Relaxed structures from a DFT study of the C11b MoSi2(110) / Si-terminated fluorite NiSi2(111) junction

They can include metastable forms and reference structures, such as a clean host or a free molecule. Learned potentials proposed many of the starting structures, and made any amorphous part.

The stack (15 Mo, 15 Ni and 60 Si atoms), relaxed in r2SCAN under constraints:
90
Lattice="7.7176 0 0 -3.8588 6.6943 0 0 0 36" pbc="T T F"
Si 1.274 0 6.5
Mo 3.859 0 6.5
Si 6.443 0 6.5
Mo 0 2.231 6.5
Si 2.584 2.231 6.5
Si 5.133 2.231 6.5
Si -1.274 4.463 6.5
Si 1.274 4.463 6.5
Mo 3.859 4.463 6.5
Mo 0 0 8.774
Si 2.584 0 8.774
Si 5.133 0 8.774
Si -1.274 2.231 8.774
Si 1.274 2.231 8.774
Mo 3.859 2.231 8.774
Mo 0 4.463 8.774
Si 2.584 4.463 8.774
Si 5.133 4.463 8.774
Si 1.271 0.005 11.045
Si 6.446 0.005 11.044
Si -1.278 4.461 11.035
Si 1.278 4.461 11.035
Mo 3.859 4.47 11.045
Mo 0 6.69 11.049
Mo 0 2.231 11.055
Si 2.582 2.229 11.053
Si 5.136 2.229 11.053
Mo 0 0.009 13.348
Si 2.56 0.009 13.293
Si 5.157 0.009 13.293
Mo 3.859 2.234 13.321
Mo 0 4.45 13.312
Si 2.613 4.452 13.302
Si 5.105 4.452 13.302
Si -1.277 2.234 13.369
Si 1.277 2.234 13.369
Si -1.373 4.514 15.424
Si 1.373 4.514 15.424
Mo 0 6.664 15.434
Si 2.592 2.171 15.639
Si 5.125 2.171 15.639
Mo 3.859 4.461 15.635
Si 1.286 0.018 15.66
Si 6.431 0.018 15.66
Mo 0 2.242 15.692
Si 0 4.781 17.344
Ni -1.867 3.501 17.513
Ni 1.867 3.501 17.513
Ni -0.001 0.025 17.604
Si 3.856 0.453 17.833
Si 0 2.217 18.32
Si 3.859 2.724 18.311
Si -2.027 5.696 18.447
Si 2.025 5.696 18.447
Si 0.001 0.057 19.942
Si -1.928 3.389 19.885
Si 1.93 3.389 19.885
Si 3.86 0.028 20.164
Ni 0.001 2.292 20.688
Ni 3.86 2.318 20.751
Ni -1.949 5.595 20.765
Ni 1.951 5.595 20.765
Si 1.925 1.179 21.478
Si 5.795 1.179 21.479
Si 0.001 4.486 21.498
Si 3.86 4.502 21.527
Si 0.001 2.27 23.069
Si 3.86 2.27 23.069
Si -1.928 5.618 23.069
Si 1.931 5.618 23.069
Ni 1.931 1.154 23.822
Ni 5.789 1.154 23.822
Ni 0.001 4.501 23.822
Ni 3.86 4.501 23.822
Si 0.001 0.037 24.576
Si 3.86 0.037 24.576
Si -1.928 3.384 24.576
Si 1.931 3.384 24.576
Si 1.931 1.152 26.15
Si 5.789 1.152 26.15
Si 0.001 4.5 26.15
Si 3.86 4.5 26.15
Ni 0.001 0.036 26.904
Ni 3.86 0.036 26.904
Ni -1.928 3.383 26.904
Ni 1.931 3.383 26.904
Si 0.001 2.266 27.657
Si 3.86 2.266 27.657
Si -1.928 5.613 27.657
Si 1.931 5.613 27.657

The stack (15 Mo, 15 Ni and 60 Si atoms), relaxed in r2SCAN under constraints:
90
Lattice="7.7176 0 0 -3.8588 6.6943 0 0 0 36" pbc="T T F"
Si 1.274 0 6.5
Mo 3.859 0 6.5
Si 6.443 0 6.5
Mo 0 2.231 6.5
Si 2.584 2.231 6.5
Si 5.133 2.231 6.5
Si -1.274 4.463 6.5
Si 1.274 4.463 6.5
Mo 3.859 4.463 6.5
Mo 0 0 8.774
Si 2.584 0 8.774
Si 5.133 0 8.774
Si -1.274 2.231 8.774
Si 1.274 2.231 8.774
Mo 3.859 2.231 8.774
Mo 0 4.463 8.774
Si 2.584 4.463 8.774
Si 5.133 4.463 8.774
Si 6.441 0 11.032
Mo -0.001 2.228 11.049
Si 2.586 2.236 11.044
Si 5.142 2.236 11.041
Si -2.59 6.693 11.033
Mo 0.002 6.692 11.043
Si -1.276 4.46 11.056
Si 1.277 4.461 11.056
Mo 3.859 4.47 11.056
Si 5.149 0.004 13.29
Mo 7.707 0.005 13.328
Si 1.258 2.238 13.315
Mo 3.873 2.236 13.3
Mo -0.001 4.453 13.336
Si -1.284 6.692 13.25
Si -1.273 2.24 13.384
Si 5.134 4.445 13.368
Si 2.586 4.458 13.368
Mo 3.83 0.009 15.437
Si 2.605 2.309 15.417
Si -2.579 6.579 15.428
Si 6.421 0 15.64
Mo 3.844 4.478 15.646
Mo 0.036 2.204 15.695
Si 5.141 2.16 15.679
Si -1.247 4.483 15.669
Si 1.257 4.529 15.654
Si 2.202 0.974 17.309
Ni 2.035 3.225 17.53
Ni -1.912 3.32 17.558
Ni -3.671 6.667 17.556
Si 0.36 6.422 17.83
Si -0.009 2.232 18.325
Si 2.367 5.342 18.329
Si 4.014 2.234 18.442
Si -1.872 5.42 18.446
Si -1.855 3.321 19.927
Si 1.988 3.33 19.892
Si -3.795 6.673 19.902
Si 0.057 6.69 20.168
Ni 0.075 2.204 20.689
Ni 2.026 5.541 20.75
Ni 3.916 2.254 20.767
Ni -1.892 5.554 20.771
Si 1.979 1.109 21.499
Si 5.872 1.095 21.487
Si 0.077 4.426 21.486
Si 3.921 4.449 21.533
Si 0.061 2.209 23.074
Si 3.92 2.209 23.074
Si -1.868 5.556 23.074
Si 1.991 5.556 23.074
Ni 1.991 1.092 23.827
Ni 5.85 1.092 23.827
Ni 0.061 4.439 23.827
Ni 3.92 4.439 23.827
Si -1.868 3.322 24.581
Si 1.991 3.322 24.581
Si -3.798 6.669 24.581
Si 0.061 6.669 24.581
Si 1.991 1.091 26.155
Si 5.85 1.091 26.155
Si 0.061 4.438 26.155
Si 3.92 4.438 26.155
Ni -1.868 3.321 26.909
Ni 1.991 3.321 26.909
Ni -3.798 6.668 26.909
Ni 0.061 6.668 26.909
Si 0.061 2.204 27.662
Si 3.92 2.204 27.662
Si -1.868 5.551 27.662
Si 1.991 5.551 27.662

The stack (15 Mo, 15 Ni and 60 Si atoms), relaxed in r2SCAN under constraints:
90
Lattice="7.7176 0 0 -3.8588 6.6943 0 0 0 36" pbc="T T F"
Si 1.274 0 6.5
Mo 3.859 0 6.5
Si 6.443 0 6.5
Mo 0 2.231 6.5
Si 2.584 2.231 6.5
Si 5.133 2.231 6.5
Si -1.274 4.463 6.5
Si 1.274 4.463 6.5
Mo 3.859 4.463 6.5
Mo 0 0 8.774
Si 2.584 0 8.774
Si 5.133 0 8.774
Si -1.274 2.231 8.774
Si 1.274 2.231 8.774
Mo 3.859 2.231 8.774
Mo 0 4.463 8.774
Si 2.584 4.463 8.774
Si 5.133 4.463 8.774
Mo 3.859 0.007 11.045
Mo 0 2.227 11.049
Si 2.588 2.237 11.045
Si 5.13 2.237 11.044
Si -2.581 6.692 11.035
Si 2.581 6.692 11.035
Si -1.277 4.46 11.053
Si 1.277 4.46 11.053
Mo 3.859 4.462 11.055
Si 1.298 2.24 13.294
Mo 3.859 2.241 13.348
Si 6.419 2.24 13.293
Mo 0 4.465 13.321
Si -1.246 6.684 13.302
Si 1.246 6.684 13.302
Mo 3.859 6.681 13.312
Si 2.582 4.466 13.369
Si 5.136 4.466 13.369
Si 1.373 0.051 15.424
Si 6.345 0.051 15.424
Mo 0 2.201 15.434
Si -1.266 4.402 15.64
Si 1.267 4.402 15.639
Mo 0 6.692 15.635
Si 2.573 2.25 15.66
Si 5.146 2.249 15.661
Mo 3.859 4.474 15.692
Si 0 0.318 17.344
Ni -1.991 5.733 17.514
Ni 1.991 5.732 17.513
Ni 3.861 2.256 17.604
Si 0.008 2.685 17.833
Si 3.859 4.448 18.32
Si 0 4.955 18.311
Si 2.028 1.233 18.447
Si 5.693 1.233 18.448
Si 3.856 2.288 19.942
Si -1.932 5.62 19.885
Si 1.928 5.62 19.885
Si -0.004 2.259 20.164
Ni 3.856 4.523 20.688
Ni 1.947 1.132 20.765
Ni 5.764 1.132 20.766
Ni -0.003 4.549 20.751
Si -0.003 0.023 21.499
Si 3.856 0.038 21.527
Si -1.938 3.41 21.479
Si 1.933 3.41 21.478
Si 1.927 1.155 23.069
Si 5.785 1.155 23.069
Si -0.003 4.502 23.069
Si 3.856 4.502 23.069
Ni -0.003 0.038 23.822
Ni 3.856 0.038 23.822
Ni -1.932 3.385 23.822
Ni 1.927 3.385 23.822
Si -0.003 2.268 24.576
Si 3.856 2.268 24.576
Si -1.932 5.615 24.576
Si 1.927 5.615 24.576
Si -0.003 0.037 26.15
Si 3.856 0.037 26.15
Si -1.932 3.384 26.15
Si 1.927 3.384 26.15
Ni -0.003 2.267 26.904
Ni 3.856 2.267 26.904
Ni -1.932 5.614 26.904
Ni 1.927 5.614 26.904
Si 1.927 1.15 27.657
Si 5.785 1.15 27.657
Si -0.003 4.497 27.657
Si 3.856 4.497 27.657

The stack (15 Mo, 16 Ni and 62 Si atoms), relaxed in r2SCAN under constraints:
93
Lattice="7.7176 0 0 -3.8588 6.6943 0 0 0 36" pbc="T T F"
Si 1.274 0 6.5
Mo 3.859 0 6.5
Si 6.443 0 6.5
Mo 0 2.231 6.5
Si 2.584 2.231 6.5
Si 5.133 2.231 6.5
Si -1.274 4.463 6.5
Si 1.274 4.463 6.5
Mo 3.859 4.463 6.5
Mo 0 0 8.774
Si 2.584 0 8.774
Si 5.133 0 8.774
Si -1.274 2.231 8.774
Si 1.274 2.231 8.774
Mo 3.859 2.231 8.774
Mo 0 4.463 8.774
Si 2.584 4.463 8.774
Si 5.133 4.463 8.774
Mo 3.862 0.001 11.035
Mo -0.001 2.236 11.03
Si 2.582 2.231 11.048
Si 5.14 2.228 11.048
Mo 3.857 4.457 11.027
Si -1.273 4.464 11.052
Si 1.281 4.467 11.059
Si -2.586 6.694 11.071
Si 2.577 6.692 11.058
Si 2.582 0.012 13.328
Si 1.266 2.233 13.322
Mo 3.867 2.233 13.293
Si 6.445 2.204 13.331
Mo -0.002 4.469 13.309
Si 5.126 4.465 13.287
Mo -3.847 6.689 13.28
Si 2.573 4.476 13.368
Si 1.295 6.692 13.385
Mo 0.023 2.229 15.532
Si 2.564 2.234 15.488
Si -1.321 4.457 15.484
Mo 3.822 0.028 15.572
Si 5.14 2.257 15.566
Mo 3.841 4.44 15.551
Si -2.594 6.669 15.573
Si 1.264 4.446 15.667
Si 6.435 0.007 16.103
Si 0.63 1.125 17.752
Si 4.552 1.127 17.763
Si -1.18 4.531 17.772
Si 2.669 4.557 17.787
Ni 0.714 3.366 18.424
Ni 4.574 3.417 18.43
Ni 2.636 0.045 18.457
Ni 6.452 0.045 18.605
Si -1.24 2.291 19.179
Si 2.643 2.277 19.155
Si -3.148 5.641 19.19
Si 0.69 5.593 19.204
Si 0.693 3.377 20.741
Si 4.556 3.408 20.737
Si 2.635 0.044 20.756
Si 6.478 0.046 20.85
Ni -1.245 2.299 21.535
Ni 2.63 2.278 21.517
Ni -3.143 5.63 21.538
Ni 0.682 5.593 21.542
Si 0.695 1.171 22.282
Si 4.552 1.154 22.28
Si -1.238 4.507 22.3
Si 2.633 4.503 22.284
Si -1.235 2.269 23.86
Si 2.623 2.269 23.86
Si -3.165 5.616 23.86
Si 0.694 5.616 23.86
Ni 0.694 1.152 24.614
Ni 4.553 1.152 24.614
Ni -1.235 4.499 24.614
Ni 2.623 4.499 24.614
Si 2.623 0.035 25.367
Si 6.482 0.035 25.367
Si 0.694 3.382 25.367
Si 4.553 3.382 25.367
Si 0.694 1.151 26.941
Si 4.553 1.151 26.941
Si -1.235 4.498 26.941
Si 2.623 4.498 26.941
Ni 2.623 0.034 27.695
Ni 6.482 0.034 27.695
Ni 0.694 3.381 27.695
Ni 4.553 3.381 27.695
Si -1.235 2.265 28.448
Si 2.623 2.265 28.448
Si -3.165 5.612 28.448
Si 0.694 5.612 28.448

The stack (15 Mo, 15 Ni and 60 Si atoms), relaxed in r2SCAN under constraints:
90
Lattice="7.7176 0 0 -3.8588 6.6943 0 0 0 36" pbc="T T F"
Si 1.274 0 6.5
Mo 3.859 0 6.5
Si 6.443 0 6.5
Mo 0 2.231 6.5
Si 2.584 2.231 6.5
Si 5.133 2.231 6.5
Si -1.274 4.463 6.5
Si 1.274 4.463 6.5
Mo 3.859 4.463 6.5
Mo 0 0 8.774
Si 2.584 0 8.774
Si 5.133 0 8.774
Si -1.274 2.231 8.774
Si 1.274 2.231 8.774
Mo 3.859 2.231 8.774
Mo 0 4.463 8.774
Si 2.584 4.463 8.774
Si 5.133 4.463 8.774
Mo 3.859 0.011 11.048
Mo 0 2.227 11.043
Si 2.587 2.234 11.027
Si 5.13 2.234 11.027
Si -2.581 6.688 11.049
Si 2.581 6.688 11.049
Si -1.276 4.469 11.057
Si 1.276 4.469 11.057
Mo 3.859 4.46 11.054
Si -1.283 2.239 13.253
Si 1.283 2.239 13.253
Mo 3.859 2.242 13.327
Mo 0 4.483 13.321
Si -1.264 6.682 13.348
Si 1.264 6.682 13.348
Mo 3.859 6.66 13.338
Si 2.581 4.468 13.378
Si 5.137 4.468 13.378
Mo 0 2.234 15.384
Si 2.503 2.23 15.467
Si 5.214 2.23 15.467
Si 1.317 0.05 15.565
Mo 3.859 0.049 15.618
Si 6.401 0.05 15.565
Si -1.249 4.407 15.674
Si 1.249 4.407 15.674
Mo 3.859 4.383 15.771
Ni 0 0.213 17.381
Si 3.86 2.232 17.542
Ni -1.846 5.626 17.567
Ni 1.845 5.626 17.567
Si 0.004 2.474 17.804
Si 0 4.713 18.44
Si 3.858 4.785 18.381
Si 1.884 1.081 18.489
Si 5.836 1.082 18.489
Si -1.892 5.573 19.941
Si 1.89 5.573 19.941
Si 3.857 2.253 20.067
Si -0.002 2.234 20.201
Ni 3.858 4.5 20.707
Ni 1.963 1.1 20.813
Ni 5.751 1.1 20.813
Ni -0.001 4.482 20.832
Si 7.716 0.001 21.553
Si -1.943 3.374 21.552
Si 1.941 3.374 21.552
Si -0.001 6.683 21.597
Si 1.928 1.137 23.132
Si 5.787 1.137 23.132
Si -0.001 4.485 23.132
Si 3.858 4.485 23.132
Ni -0.001 0.021 23.886
Ni 3.858 0.021 23.886
Ni -1.931 3.368 23.886
Ni 1.928 3.368 23.886
Si -0.001 2.251 24.64
Si 3.858 2.251 24.64
Si -1.931 5.598 24.64
Si 1.928 5.598 24.64
Si -0.001 0.019 26.214
Si 3.858 0.019 26.214
Si -1.93 3.367 26.214
Si 1.928 3.367 26.214
Ni -0.001 2.25 26.967
Ni 3.858 2.25 26.967
Ni -1.931 5.597 26.967
Ni 1.928 5.597 26.967
Si 1.928 1.133 27.721
Si 5.787 1.133 27.721
Si -0.001 4.48 27.721
Si 3.858 4.48 27.721

One of the parted halves (15 Mo and 30 Si atoms), relaxed in r2SCAN with the first 18 atoms held:
45
Lattice="7.7176 0 0 -3.8588 6.6943 0 0 0 36" pbc="T T F"
Si 1.274 0 6.5
Mo 3.859 0 6.5
Si 6.443 0 6.5
Mo 0 2.231 6.5
Si 2.584 2.231 6.5
Si 5.133 2.231 6.5
Si -1.274 4.463 6.5
Si 1.274 4.463 6.5
Mo 3.859 4.463 6.5
Mo 0 0 8.774
Si 2.584 0 8.774
Si 5.133 0 8.774
Si -1.274 2.231 8.774
Si 1.274 2.231 8.774
Mo 3.859 2.231 8.774
Mo 0 4.463 8.774
Si 2.584 4.463 8.774
Si 5.133 4.463 8.774
Mo 3.859 -0.001 11.036
Mo 0 2.231 11.036
Mo 3.859 4.462 11.036
Si 1.281 0 11.052
Si 6.437 -0.001 11.051
Si 2.578 2.231 11.051
Si 5.14 2.231 11.052
Si -1.281 4.462 11.051
Si 1.281 4.462 11.052
Si -1.272 2.23 13.34
Si 1.27 2.23 13.341
Mo 3.858 2.23 13.296
Mo 0 4.462 13.296
Si 2.587 4.461 13.34
Si 5.129 4.461 13.34
Si -1.272 6.693 13.34
Si 1.27 6.693 13.341
Mo 3.858 6.693 13.296
Mo -0.001 2.23 15.503
Mo 3.858 4.461 15.503
Mo 0 6.691 15.503
Si 2.597 2.229 15.591
Si 5.119 2.229 15.591
Si -1.263 4.461 15.589
Si 1.261 4.461 15.589
Si -2.598 6.692 15.59
Si 2.597 6.692 15.59

One of the parted halves (16 Ni and 32 Si atoms), relaxed in r2SCAN with the first 24 atoms held:
48
Lattice="7.7176 0 0 -3.8588 6.6943 0 0 0 36" pbc="T T F"
Si 0.001 2.27 23.069
Si 3.86 2.27 23.069
Si -1.928 5.618 23.069
Si 1.931 5.618 23.069
Ni 1.931 1.154 23.822
Ni 5.789 1.154 23.822
Ni 0.001 4.501 23.822
Ni 3.86 4.501 23.822
Si 0.001 0.037 24.576
Si 3.86 0.037 24.576
Si -1.928 3.384 24.576
Si 1.931 3.384 24.576
Si 1.931 1.152 26.15
Si 5.789 1.152 26.15
Si 0.001 4.5 26.15
Si 3.86 4.5 26.15
Ni 0.001 0.036 26.904
Ni 3.86 0.036 26.904
Ni -1.928 3.383 26.904
Ni 1.931 3.383 26.904
Si 0.001 2.266 27.657
Si 3.86 2.266 27.657
Si -1.928 5.613 27.657
Si 1.931 5.613 27.657
Si 1.927 1.163 17.004
Si 5.786 1.163 17.004
Si -0.003 4.511 17.004
Si 3.856 4.511 17.004
Ni -0.003 0.047 17.697
Ni 3.856 0.046 17.697
Ni -1.932 3.394 17.697
Ni 1.927 3.394 17.696
Si -0.003 2.277 18.373
Si 3.856 2.277 18.373
Si -1.932 5.624 18.373
Si 1.927 5.624 18.372
Si -0.001 0.045 19.977
Si 3.858 0.045 19.977
Si -1.93 3.391 19.977
Si 1.929 3.392 19.976
Ni 0 2.277 20.737
Ni 3.858 2.277 20.737
Ni -1.931 5.624 20.737
Ni 1.929 5.625 20.737
Si 1.929 1.161 21.498
Si 5.788 1.162 21.498
Si 0 4.509 21.498
Si 3.858 4.509 21.498
